Relaxed structures: Ca(OH)2 on SnSe2

In the stack, the two sheets are strained by up to about 3% to share a cell.

The stack (Ca13H26O26Se24Sn12), relaxed in r2SCAN+rVV10:
101
Lattice="13.0742 0 0 6.5371 11.3226 0 0 0 23.7651" pbc="T T F"
Se 2.182 0.001 6.982
Se 8.717 -0.001 6.986
Se 5.448 1.889 6.987
Se 11.982 1.892 6.984
Se 8.715 3.773 6.988
Se 15.252 3.776 6.984
Se 5.448 5.66 6.986
Se 11.988 5.662 6.984
Se 8.717 7.548 6.984
Se 15.251 7.549 6.983
Se 11.987 9.433 6.984
Se 18.518 9.432 6.982
Sn 6.541 0 8.583
Sn 13.071 0.001 8.571
Sn 3.267 1.891 8.577
Sn 9.804 1.888 8.583
Sn 6.537 3.773 8.586
Sn 13.07 3.779 8.579
Sn 9.809 5.663 8.582
Sn 16.339 5.659 8.582
Sn 6.537 7.543 8.575
Sn 13.077 7.548 8.581
Sn 9.812 9.437 8.573
Sn 16.341 9.43 8.578
Se 4.358 0.007 10.171
Se 7.627 1.888 10.187
Se 14.155 1.89 10.164
Se 4.356 3.773 10.184
Se 10.893 3.773 10.183
Se 7.631 5.66 10.179
Se 14.159 5.662 10.187
Se 4.362 7.541 10.175
Se 10.901 7.556 10.178
Se 7.631 9.435 10.153
Se 14.167 9.432 10.185
Se 17.428 11.316 10.168
H 11.373 0.751 12.582
H 1.819 1.621 12.584
H 5.339 2.493 12.567
H 8.858 3.363 12.565
H 12.378 4.234 12.568
H 15.899 5.105 12.565
H 6.345 5.977 12.571
H 9.864 6.848 12.572
H 13.384 7.719 12.565
H 16.904 8.59 12.575
H 7.35 9.461 12.594
H 10.87 10.331 12.579
H 14.39 11.203 12.566
O 11.379 0.76 13.545
O 1.828 1.618 13.548
O 5.341 2.488 13.531
O 8.86 3.366 13.529
O 12.384 4.236 13.531
O 15.9 5.106 13.528
O 6.336 5.979 13.535
O 9.857 6.843 13.536
O 13.382 7.716 13.528
O 16.9 8.598 13.538
O 10.87 10.321 13.542
O 14.391 11.204 13.53
O 7.345 9.46 13.557
Ca 0.31 0.171 14.667
Ca 3.832 1.039 14.663
Ca 7.351 1.912 14.658
Ca 10.87 2.785 14.661
Ca 14.392 3.653 14.661
Ca 4.836 4.524 14.659
Ca 8.354 5.396 14.66
Ca 11.875 6.267 14.66
Ca 15.395 7.137 14.66
Ca 5.839 8.009 14.664
Ca 9.36 8.879 14.665
Ca 12.882 9.75 14.661
Ca 16.401 10.623 14.662
O 5.844 0.461 15.787
O 9.361 1.333 15.787
O 12.882 2.204 15.789
O 3.329 3.074 15.788
O 6.847 3.943 15.787
O 10.367 4.815 15.787
O 13.887 5.686 15.787
O 4.331 6.556 15.788
O 7.852 7.426 15.789
O 11.374 8.298 15.788
O 14.892 9.17 15.787
O 18.411 10.041 15.789
O 8.86 10.912 15.79
H 5.842 0.46 16.751
H 9.361 1.331 16.75
H 12.881 2.203 16.752
H 3.327 3.073 16.751
H 6.847 3.944 16.75
H 10.367 4.815 16.751
H 13.887 5.686 16.75
H 4.332 6.557 16.751
H 7.853 7.428 16.752
H 11.373 8.299 16.751
H 14.892 9.17 16.751
H 18.412 10.041 16.752
H 8.859 10.912 16.753
